Relaxed point defects in HgSe31Mg31 (P4mm)

Each is one defect in a periodic cell, named by the atoms that it adds and removes. Nearby atoms may have rearranged, and its site needn't be the most stable one. Unless it was free, the lattice is the bulk crystal's, which may come from another functional.

Hg in place of one Se atom (Hg2Mg31Se30, charge -1, atomic moments summing to 0.4 μB), relaxed in r2SCAN+rVV10:
63
Lattice="0 0 10.8961 10.9142 0 0 0 10.9142 0" pbc="T T T"
Se 5.486 0.024 0.019
Mg 5.465 2.758 0.007
Mg 8.162 5.459 0
Mg 5.431 8.205 0.022
Mg 8.333 10.901 0.035
Hg 0.244 10.892 0.738
Hg 2.494 10.895 2.632
Se 8.092 0.002 2.733
Mg 8.228 2.678 2.711
Se 0.014 2.752 2.651
Mg 2.767 2.779 2.67
Se 5.486 2.788 2.723
Mg 10.886 5.441 2.696
Se 2.743 5.457 2.71
Mg 5.466 5.487 2.728
Se 8.156 5.456 2.711
Se 10.854 8.098 2.664
Se 5.405 8.211 2.734
Mg 8.189 8.236 2.718
Mg 5.439 0.064 2.822
Mg 2.631 8.118 2.781
Mg 0.023 2.655 5.357
Mg 5.47 2.727 5.437
Se 8.209 2.727 5.447
Se 0 5.437 5.449
Mg 2.728 5.432 5.449
Mg 8.197 5.448 5.422
Mg 5.449 8.195 5.449
Mg 10.912 8.235 5.355
Se 0.039 10.903 5.412
Mg 2.775 10.853 5.396
Mg 8.267 10.903 5.388
Se 5.492 0.003 5.531
Se 2.74 2.734 5.455
Se 5.465 5.461 5.456
Se 2.723 8.119 5.513
Se 8.184 8.171 5.451
Mg 10.878 10.897 8.014
Mg 2.724 2.746 8.141
Mg 10.905 5.448 8.13
Se 2.687 0.001 8.193
Mg 5.478 0.011 8.201
Se 5.459 2.736 8.172
Mg 8.185 2.715 8.157
Se 10.904 2.682 8.203
Se 2.719 5.454 8.153
Mg 5.448 5.468 8.165
Se 8.179 5.452 8.16
Mg 2.704 8.166 8.185
Se 5.442 8.196 8.187
Mg 8.163 8.19 8.165
Se 10.887 8.204 8.195
Se 8.201 10.909 8.197
Mg 2.899 0.089 10.797
Se 2.732 2.812 10.817
Se 10.902 5.462 10.829
Se 8.191 2.746 10.876
Mg 10.902 2.856 10.88
Mg 2.738 5.489 10.861
Se 5.45 5.478 10.882
Mg 10.853 8.076 10.882
Se 2.701 8.169 10.866
Se 8.148 8.16 10.88

Hg in place of one Se atom (Hg2Mg31Se30, charge -3, atomic moments summing to 0.4 μB), loosely relaxed in r2SCAN+rVV10:
63
Lattice="0 0 10.8961 10.9142 0 0 0 10.9142 0" pbc="T T T"
Mg 8.197 5.435 0.014
Se 8.106 8.119 0.007
Mg 5.424 8.224 0.037
Mg 8.389 10.842 0.024
Mg 10.836 8.132 0.201
Hg 0.244 10.844 0.44
Hg 2.296 10.84 2.48
Mg 2.819 2.682 2.596
Mg 5.287 0.086 2.748
Mg 8.252 2.633 2.687
Se 0.035 2.678 2.691
Se 5.52 2.813 2.706
Se 2.752 5.436 2.721
Se 8.129 5.407 2.726
Mg 5.449 5.49 2.72
Mg 8.174 8.224 2.74
Se 8.028 10.893 2.725
Mg 10.885 5.308 2.754
Se 10.789 7.868 2.837
Mg 2.511 8.141 2.804
Se 5.381 8.196 2.753
Mg 2.696 10.838 5.234
Mg 0.037 2.628 5.381
Se 2.767 2.734 5.414
Mg 5.482 2.724 5.414
Se 8.199 2.724 5.435
Mg 2.716 5.436 5.434
Mg 8.211 5.443 5.422
Mg 8.256 10.896 5.379
Se 5.458 0.01 5.477
Se 10.912 5.406 5.502
Se 5.47 5.465 5.458
Se 2.722 8.116 5.531
Mg 5.433 8.209 5.455
Se 8.155 8.162 5.479
Mg 10.9 8.227 5.452
Se 10.907 10.893 5.606
Se 2.76 0.044 8.134
Mg 8.22 2.722 8.146
Se 0.019 2.806 8.118
Mg 2.748 2.779 8.091
Se 5.491 2.772 8.141
Se 2.744 5.5 8.135
Mg 5.467 0.028 8.158
Se 8.149 0.01 8.17
Mg 0.007 5.486 8.178
Mg 5.454 5.49 8.171
Se 8.176 5.464 8.161
Mg 2.69 8.225 8.206
Se 5.451 8.2 8.179
Mg 8.18 8.212 8.195
Se 10.885 8.188 8.246
Mg 10.882 0.076 8.341
Mg 2.898 0.309 10.743
Mg 0.125 2.69 10.815
Se 2.858 2.971 10.759
Se 5.507 0.041 10.857
Se 8.218 2.733 10.857
Mg 5.534 2.777 10.878
Se 0.002 5.435 10.871
Se 5.495 5.498 10.879
Mg 2.762 5.566 10.864
Se 2.75 8.177 10.878

Se in place of one Mg atom (HgMg30Se32, charge +4), relaxed in r2SCAN+rVV10:
63
Lattice="0 0 10.8961 10.9142 0 0 0 10.9142 0" pbc="T T T"
Mg 10.911 2.916 0.002
Mg 10.906 7.99 0.012
Mg 2.916 10.912 0.007
Mg 7.988 10.907 0.016
Hg -0.001 0.001 2.53
Se 2.715 0.008 2.689
Se 0.005 2.695 2.687
Se 5.456 2.704 2.683
Mg 2.762 2.761 2.725
Mg 8.148 2.755 2.724
Mg 10.908 5.448 2.697
Se 2.695 5.457 2.683
Mg 5.451 5.452 2.702
Se 8.206 5.453 2.683
Mg 8.142 8.147 2.726
Mg 2.758 8.153 2.724
Se 5.45 8.199 2.683
Se 10.897 8.208 2.691
Mg 5.451 10.909 2.699
Se 8.19 10.897 2.695
Se 2.698 2.699 5.448
Mg 5.451 2.744 5.418
Se 8.207 2.693 5.442
Mg 10.91 2.809 5.402
Mg 8.155 5.45 5.418
Mg 2.744 5.453 5.418
Se 5.451 5.451 5.428
Se 10.906 5.451 5.424
Mg 10.904 8.091 5.402
Se 2.692 8.208 5.441
Mg 5.449 8.156 5.419
Mg 2.81 10.911 5.4
Se 5.45 10.907 5.432
Mg 8.089 10.905 5.403
Se 8.204 8.204 5.451
Se 10.903 10.903 5.593
Se 10.896 10.891 7.981
Mg 5.45 5.45 8.131
Mg 10.906 5.436 8.096
Mg 5.446 10.906 8.099
Se 10.905 2.63 8.182
Se 5.452 2.681 8.167
Mg 2.758 2.76 8.152
Mg 8.147 2.759 8.153
Se 2.678 5.453 8.167
Se 8.22 5.451 8.169
Mg 2.761 8.146 8.152
Mg 8.137 8.139 8.154
Se 5.449 8.218 8.169
Se 10.913 8.268 8.181
Se 2.628 10.905 8.183
Se 8.267 10.912 8.184
Se 10.907 5.455 10.82
Se 5.452 10.908 10.814
Se 2.634 2.634 10.881
Se 8.274 2.629 10.886
Mg 5.456 2.741 10.879
Mg 8.158 5.447 10.882
Mg 2.741 5.456 10.879
Se 5.45 5.451 10.858
Mg 5.446 8.161 10.881
Se 2.627 8.276 10.885
Se 8.274 8.274 10.876

Se in place of one Mg atom (HgMg30Se32, charge -2), relaxed in r2SCAN+rVV10:
63
Lattice="0 0 10.8961 10.9142 0 0 0 10.9142 0" pbc="T T T"
Se 2.887 0.002 2.629
Mg 5.457 0.001 2.638
Hg 10.913 -0.001 2.639
Mg 2.718 2.718 2.634
Mg 8.197 2.717 2.636
Se 5.457 2.762 2.637
Se 0.002 2.886 2.628
Mg 0.001 5.456 2.639
Se 2.761 5.458 2.636
Mg 5.457 5.457 2.635
Se 8.154 5.457 2.635
Mg 2.717 8.197 2.636
Se 5.455 8.152 2.635
Mg 8.196 8.196 2.638
Se 8.026 10.912 2.65
Se 10.912 8.025 2.65
Se 10.91 10.91 5.278
Se 5.45 0 5.364
Se 2.73 2.731 5.351
Mg 5.454 2.718 5.367
Se 8.18 2.734 5.353
Mg 10.911 2.714 5.409
Mg 2.717 5.455 5.367
Se 5.454 5.456 5.357
Mg 8.193 5.455 5.368
Se 10.913 5.451 5.364
Se 2.734 8.18 5.353
Mg 5.455 8.194 5.368
Se 8.177 8.177 5.354
Mg 10.912 8.192 5.411
Mg 2.714 10.912 5.407
Mg 8.191 10.912 5.409
Se 2.806 0.001 8.084
Mg 5.456 0.001 8.082
Se 8.108 0.001 8.081
Mg 2.675 2.675 8.085
Mg 8.237 2.678 8.085
Se 0 2.804 8.085
Se 5.457 2.761 8.082
Mg -0.001 5.456 8.083
Se 2.76 5.458 8.082
Mg 5.456 5.458 8.083
Se 8.153 5.458 8.084
Se 0 8.107 8.082
Mg 2.676 8.239 8.085
Se 5.457 8.153 8.084
Mg 8.238 8.239 8.085
Mg 2.722 0.003 10.761
Se 5.463 0.002 10.805
Mg 8.202 0.003 10.761
Mg 0.003 2.719 10.763
Se 2.74 2.739 10.817
Mg 5.461 2.724 10.799
Se 8.18 2.735 10.818
Se 0.001 5.464 10.807
Mg 2.724 5.46 10.798
Se 5.461 5.461 10.81
Mg 8.196 5.46 10.799
Mg 0.004 8.199 10.764
Se 2.736 8.18 10.818
Mg 5.461 8.196 10.799
Se 8.184 8.184 10.82
Se 0.006 0.005 10.89

Se in place of one Mg atom (HgMg30Se32, charge +1, atomic moments summing to 0.7 μB), loosely relaxed in r2SCAN+rVV10:
63
Lattice="0 0 10.8961 10.9142 0 0 0 10.9142 0" pbc="T T T"
Se 2.696 2.692 0.005
Se 8.217 2.688 0.006
Se 5.457 5.454 0.034
Hg 0.015 0.012 1.026
Se 2.784 0.003 2.697
Se 5.454 2.635 2.713
Mg 2.671 2.724 2.739
Mg 8.243 2.733 2.739
Se 10.912 2.779 2.68
Mg 0.001 5.458 2.709
Se 2.787 5.463 2.702
Mg 5.458 5.456 2.724
Se 8.127 5.453 2.702
Se 10.912 8.13 2.671
Mg 2.669 8.195 2.729
Mg 8.246 8.181 2.728
Se 5.464 8.281 2.695
Se 5.478 10.911 2.688
Se 8.122 10.912 2.707
Se 10.913 0.004 5.308
Mg 2.679 0.01 5.438
Se 2.729 2.737 5.447
Se 8.178 2.731 5.449
Mg 10.912 2.686 5.392
Mg 2.717 5.465 5.443
Se 5.455 5.464 5.395
Mg 8.193 5.463 5.444
Se 2.732 8.196 5.44
Se 8.179 8.194 5.436
Mg 10.913 8.237 5.381
Mg 8.232 0.005 5.451
Mg 5.451 2.725 5.481
Se 10.912 5.46 5.452
Mg 5.455 8.2 5.472
Se 5.449 0.007 5.597
Mg 0.003 0.002 7.86
Mg 5.456 0.002 8.146
Mg 0.001 5.459 8.133
Mg 5.456 5.458 8.147
Se 2.648 0.004 8.214
Se 8.269 0 8.214
Mg 2.718 2.732 8.165
Mg 8.194 2.732 8.166
Se 10.912 2.681 8.213
Se 5.456 2.764 8.179
Se 2.728 5.459 8.176
Se 8.186 5.459 8.176
Se -0.001 8.237 8.206
Mg 2.721 8.188 8.157
Se 5.46 8.153 8.174
Mg 8.196 8.185 8.157
Se 5.461 -0.001 10.691
Se 0 5.458 10.842
Mg 2.88 0.001 10.866
Mg 5.456 2.726 10.858
Mg 10.913 2.876 10.891
Mg 2.73 5.459 10.882
Mg 8.184 5.457 10.884
Mg 0 8.048 10.886
Se 2.701 8.226 10.89
Mg 5.459 8.186 10.852
Se 8.215 8.222 10.895
Mg 8.05 10.911 10.866

Se in place of one Mg atom (HgMg30Se32, charge +3, atomic moments summing to 0.6 μB), loosely relaxed in r2SCAN+rVV10:
63
Lattice="0 0 10.8961 10.9142 0 0 0 10.9142 0" pbc="T T T"
Se 2.731 0.007 2.663
Hg 10.913 0 2.724
Se 0.006 2.724 2.661
Se 5.456 2.712 2.676
Mg 8.158 2.746 2.706
Mg 2.753 2.753 2.708
Mg 10.908 5.448 2.713
Se 2.707 5.457 2.676
Mg 5.452 5.453 2.705
Se 8.195 5.451 2.676
Mg 2.747 8.16 2.705
Se 5.45 8.192 2.676
Mg 8.15 8.152 2.706
Se 10.897 8.177 2.663
Mg 5.448 10.909 2.714
Se 8.169 10.897 2.665
Se 2.708 2.71 5.427
Mg 5.45 2.734 5.411
Se 8.193 2.707 5.421
Mg 10.907 2.736 5.404
Se 5.449 5.449 5.429
Mg 8.163 5.448 5.411
Se 10.906 5.449 5.446
Mg 2.733 5.451 5.411
Se 2.706 8.193 5.421
Mg 5.448 8.164 5.411
Se 8.186 8.187 5.427
Mg 10.901 8.157 5.407
Mg 2.735 10.908 5.403
Mg 8.156 10.902 5.408
Se 5.447 10.907 5.45
Se 10.899 10.899 5.498
Mg 8.154 2.747 8.133
Mg 2.751 2.752 8.133
Mg 5.452 5.452 8.131
Mg 10.908 5.459 8.122
Mg 2.748 8.153 8.133
Mg 8.152 8.153 8.132
Mg 5.466 10.908 8.123
Se 8.262 -0.001 8.182
Se 10.906 2.636 8.188
Se 5.45 2.688 8.163
Se 8.216 5.449 8.164
Se 2.686 5.45 8.163
Se 5.448 8.215 8.163
Se 10.913 8.263 8.182
Se 2.633 10.906 8.188
Se 0.002 10.912 8.338
Se 10.908 5.45 10.83
Se 5.449 10.909 10.827
Se 2.644 2.645 10.864
Se 8.262 2.64 10.867
Mg 5.456 2.737 10.874
Mg 10.91 2.903 10.88
Mg 8.164 5.448 10.874
Mg 2.737 5.456 10.874
Se 5.451 5.451 10.856
Mg 10.906 7.997 10.88
Mg 5.448 8.165 10.874
Se 2.64 8.264 10.867
Se 8.261 8.262 10.857
Mg 2.903 10.911 10.882
Mg 7.996 10.907 10.882

Se in place of one Hg atom (Mg31Se32, charge +2), loosely relaxed in r2SCAN+rVV10:
63
Lattice="0 0 10.8961 10.9142 0 0 0 10.9142 0" pbc="T T T"
Se 10.807 10.879 2.254
Se 10.889 2.637 2.642
Se 10.898 8.286 2.634
Se 2.647 10.898 2.643
Se 8.291 10.91 2.639
Mg 2.724 2.724 2.719
Se 5.452 2.691 2.681
Mg 8.157 2.756 2.718
Mg 10.897 5.408 2.68
Se 2.685 5.452 2.68
Mg 5.441 5.451 2.702
Se 8.2 5.457 2.68
Mg 8.149 8.148 2.714
Mg 2.737 8.172 2.713
Se 5.456 8.209 2.68
Mg 5.333 10.906 2.683
Se 10.911 -0.001 5.435
Se 2.719 2.718 5.426
Mg 5.451 2.728 5.431
Se 8.186 2.719 5.424
Mg 10.91 2.666 5.43
Mg 2.726 5.451 5.429
Se 5.451 5.453 5.408
Mg 8.175 5.456 5.431
Se 10.907 5.458 5.377
Se 2.718 8.187 5.42
Mg 5.456 8.177 5.428
Se 8.193 8.192 5.422
Mg 10.913 8.244 5.436
Mg 2.664 10.91 5.423
Se 5.465 10.909 5.376
Mg 8.243 10.912 5.448
Mg 0.001 10.912 7.923
Mg 2.724 2.724 8.147
Mg 8.175 2.728 8.147
Mg 5.448 5.45 8.129
Mg 10.908 5.453 8.12
Mg 2.727 8.176 8.143
Mg 8.178 8.178 8.145
Mg 5.453 10.909 8.122
Se 5.449 2.71 8.161
Se 10.907 2.68 8.214
Se 2.707 5.45 8.16
Se 8.192 5.452 8.161
Se 5.452 8.193 8.159
Se 10.909 8.227 8.208
Se 2.681 10.908 8.215
Se 8.231 10.91 8.21
Se 2.663 2.664 10.889
Mg 5.454 2.733 10.862
Se 8.236 2.668 10.888
Mg 10.906 2.887 10.865
Mg 2.733 5.453 10.861
Se 5.449 5.451 10.876
Mg 8.164 5.453 10.861
Se 10.904 5.45 10.879
Mg 10.911 8.014 10.855
Se 2.668 8.236 10.885
Mg 5.454 8.167 10.86
Se 8.242 8.243 10.884
Mg 2.892 10.907 10.867
Se 5.455 10.906 10.882
Mg 8.022 10.911 10.858

Se in place of one Hg atom (Mg31Se32, charge +4), loosely relaxed in r2SCAN+rVV10:
63
Lattice="0 0 10.8961 10.9142 0 0 0 10.9142 0" pbc="T T T"
Se 8.313 0.005 2.645
Se 10.909 2.622 2.643
Se 0.002 8.307 2.645
Se 2.625 10.911 2.643
Mg 5.434 0.002 2.724
Se 5.459 2.688 2.663
Mg 2.767 2.767 2.683
Mg 8.15 2.773 2.68
Mg 0.003 5.449 2.723
Se 2.689 5.459 2.663
Mg 5.461 5.46 2.695
Se 8.232 5.463 2.666
Mg 8.147 8.146 2.677
Mg 2.771 8.152 2.68
Se 5.462 8.231 2.666
Se 0.003 0.012 2.892
Se 0.002 0.004 5.251
Mg 2.807 0.004 5.433
Se 5.455 0.002 5.396
Mg 8.099 0.005 5.447
Se 2.707 2.705 5.385
Se 8.215 2.703 5.385
Mg 0.004 2.81 5.435
Mg 5.459 2.756 5.414
Se 0.001 5.457 5.394
Mg 2.755 5.458 5.414
Se 5.46 5.461 5.398
Mg 8.165 5.459 5.412
Mg 0.005 8.101 5.445
Se 2.704 8.215 5.385
Mg 5.459 8.166 5.411
Se 8.22 8.219 5.38
Se 2.633 0 8.149
Mg 5.456 0.001 8.119
Se 8.277 0 8.149
Se 0 2.631 8.149
Mg 2.747 2.746 8.112
Se 5.454 2.7 8.145
Mg 8.166 2.748 8.112
Mg 0.004 5.455 8.117
Se 2.703 5.454 8.145
Mg 5.457 5.456 8.126
Se 8.216 5.457 8.144
Mg 2.748 8.164 8.112
Se 5.456 8.215 8.144
Mg 8.166 8.166 8.111
Se 0 8.274 8.149
Mg 10.91 10.908 8.091
Mg 2.921 -0.001 10.811
Mg 7.996 0.002 10.807
Mg 5.464 2.751 10.843
Mg 0.002 2.922 10.808
Mg 2.753 5.461 10.842
Mg 8.166 5.455 10.844
Mg 0.004 7.998 10.809
Mg 5.457 8.166 10.845
Se 5.458 0.001 10.893
Se 2.643 2.639 10.86
Se 8.274 2.643 10.855
Se 0.001 5.461 10.891
Se 5.46 5.46 10.868
Se 2.645 8.272 10.855
Se 8.28 8.276 10.855

Se in place of one Hg atom (Mg31Se32, charge -2), loosely relaxed in r2SCAN+rVV10:
63
Lattice="0 0 10.8961 10.9142 0 0 0 10.9142 0" pbc="T T T"
Mg 8.242 0.001 0.046
Mg 5.457 2.719 0.013
Mg 10.913 2.676 0.047
Mg 2.719 5.457 0.013
Mg 8.196 5.458 0.011
Mg 0.001 8.243 0.046
Mg 5.458 8.196 0.011
Mg 2.675 10.912 0.047
Se 2.817 0.001 2.722
Mg 5.459 0.002 2.726
Se 8.099 0.001 2.725
Mg 2.677 2.676 2.724
Mg 8.237 2.677 2.721
Se 0 2.817 2.722
Se 5.457 2.767 2.724
Mg 0.003 5.46 2.727
Se 2.768 5.457 2.724
Mg 5.46 5.459 2.724
Se 8.151 5.458 2.722
Se 0.002 8.099 2.725
Mg 2.677 8.237 2.721
Se 5.458 8.151 2.723
Mg 8.241 8.24 2.719
Mg 2.676 0.002 5.394
Mg 8.239 0.004 5.393
Mg 0.002 2.676 5.394
Mg 5.459 2.716 5.433
Mg 2.716 5.459 5.434
Mg 8.203 5.461 5.432
Mg 0.004 8.239 5.393
Mg 5.461 8.203 5.433
Se 0 0.001 5.535
Se 5.456 0.003 5.48
Se 2.741 2.741 5.457
Se 8.179 2.741 5.456
Se 0.002 5.457 5.48
Se 5.46 5.46 5.461
Se 2.742 8.178 5.456
Se 8.181 8.18 5.454
Mg 0 -0.001 8.183
Se 2.771 0.002 8.169
Mg 5.458 0.002 8.168
Se 8.143 0.002 8.168
Mg 2.714 2.715 8.171
Se 5.457 2.746 8.172
Mg 8.202 2.715 8.17
Se 0.001 2.77 8.169
Mg 0.003 5.457 8.167
Se 2.746 5.457 8.172
Mg 5.46 5.459 8.17
Se 8.173 5.46 8.17
Se 0.002 8.142 8.168
Mg 2.715 8.202 8.17
Se 5.459 8.172 8.17
Mg 8.203 8.204 8.169
Se 0.007 0.008 10.828
Se 5.459 0.001 10.858
Se 2.738 2.738 10.888
Se 8.174 2.743 10.885
Se 0.001 5.459 10.858
Se 5.457 5.457 10.882
Se 2.744 8.174 10.885
Se 8.172 8.172 10.883

Se in place of one Hg atom (Mg31Se32, charge +1, atomic moments summing to 0.6 μB), loosely relaxed in r2SCAN+rVV10:
63
Lattice="0 0 10.8961 10.9142 0 0 0 10.9142 0" pbc="T T T"
Mg 10.874 2.861 0.047
Mg 10.878 8.045 0.053
Se 10.481 0.01 1.682
Se 8.299 0.014 2.635
Se 2.684 10.901 2.632
Mg 2.699 2.695 2.727
Se 5.481 2.681 2.688
Mg 8.19 2.804 2.729
Se 10.897 2.849 2.719
Se 2.758 5.446 2.698
Mg 5.443 5.448 2.706
Se 8.136 5.451 2.7
Mg 10.909 5.452 2.716
Mg 8.199 8.107 2.73
Se 10.902 8.052 2.722
Mg 2.695 8.196 2.725
Se 5.487 8.213 2.687
Mg 5.249 10.904 2.655
Se 0.005 10.911 5.339
Mg 0.002 2.678 5.429
Se 2.733 2.708 5.445
Mg 5.458 2.723 5.427
Se 8.184 2.715 5.442
Mg 2.725 5.448 5.432
Se 5.458 5.452 5.432
Mg 8.189 5.453 5.438
Mg 0.007 8.227 5.423
Se 2.736 8.189 5.445
Mg 5.462 8.178 5.427
Se 8.189 8.192 5.437
Mg 2.676 10.904 5.36
Se 5.522 10.909 5.371
Se 0 5.448 5.483
Mg 8.279 10.91 5.488
Mg 0.014 10.91 7.866
Mg 5.447 5.449 8.141
Mg 5.463 10.904 8.105
Se 10.905 2.646 8.243
Mg 2.717 2.722 8.159
Se 5.453 2.705 8.166
Mg 8.182 2.735 8.157
Se 2.72 5.447 8.171
Se 8.181 5.455 8.168
Mg 10.91 5.452 8.156
Mg 2.721 8.171 8.157
Se 5.457 8.191 8.164
Mg 8.184 8.171 8.158
Se 10.906 8.255 8.24
Se 2.695 10.906 8.208
Se 8.238 10.908 8.212
Se 10.903 5.452 10.832
Se 5.519 10.908 10.842
Mg 8.115 10.913 10.829
Se 2.654 2.662 10.89
Mg 5.447 2.735 10.877
Se 8.198 2.699 10.888
Mg 2.713 5.451 10.878
Se 5.435 5.452 10.868
Mg 8.165 5.455 10.873
Se 2.658 8.235 10.885
Mg 5.451 8.167 10.874
Se 8.206 8.214 10.893
Mg 2.951 10.906 10.881

Se in place of one Hg atom (Mg31Se32, charge +3, atomic moments summing to 0.6 μB), loosely relaxed in r2SCAN+rVV10:
63
Lattice="0 0 10.8961 10.9142 0 0 0 10.9142 0" pbc="T T T"
Se 10.906 0.001 2.53
Se 8.298 0.004 2.641
Se 10.909 2.635 2.645
Se 0.004 8.295 2.641
Se 2.636 10.909 2.646
Mg 5.428 0.001 2.701
Se 5.461 2.693 2.669
Mg 2.756 2.754 2.698
Mg 8.161 2.765 2.695
Mg 0.001 5.441 2.701
Se 2.693 5.459 2.669
Mg 5.459 5.46 2.696
Se 8.224 5.464 2.669
Mg 2.763 8.162 2.695
Se 5.464 8.224 2.669
Mg 8.156 8.154 2.694
Se -0.001 -0.001 5.339
Mg 2.738 0.002 5.433
Se 5.461 0.002 5.379
Mg 8.177 0.003 5.441
Mg 0.003 2.739 5.434
Se 2.718 2.717 5.401
Mg 5.458 2.743 5.42
Se 8.201 2.716 5.4
Se 0.002 5.459 5.38
Mg 2.743 5.457 5.42
Se 5.459 5.459 5.398
Mg 8.175 5.458 5.419
Mg 0.004 8.176 5.439
Se 2.717 8.2 5.4
Mg 5.459 8.176 5.418
Se 8.204 8.203 5.397
Mg 0.003 0.002 7.944
Mg 5.458 0.002 8.109
Mg 2.74 2.739 8.127
Mg 8.175 2.741 8.126
Mg 0.003 5.458 8.11
Mg 5.458 5.457 8.123
Mg 2.741 8.175 8.126
Mg 8.177 8.176 8.124
Se 2.664 0 8.181
Se 8.253 0.001 8.178
Se 0.001 2.663 8.181
Se 5.457 2.71 8.152
Se 2.711 5.456 8.152
Se 8.207 5.458 8.151
Se 5.459 8.207 8.151
Se 0.002 8.252 8.178
Mg 2.917 0 10.837
Mg 8.002 0.003 10.831
Mg 0.001 2.917 10.835
Mg 0.004 8.001 10.832
Se 5.46 0.001 10.882
Se 2.654 2.653 10.873
Mg 5.461 2.747 10.85
Se 8.26 2.657 10.869
Se 0.001 5.459 10.882
Mg 2.748 5.46 10.85
Se 5.46 5.459 10.869
Mg 8.17 5.457 10.851
Mg 5.457 8.171 10.851
Se 2.657 8.26 10.869
Se 8.266 8.266 10.867
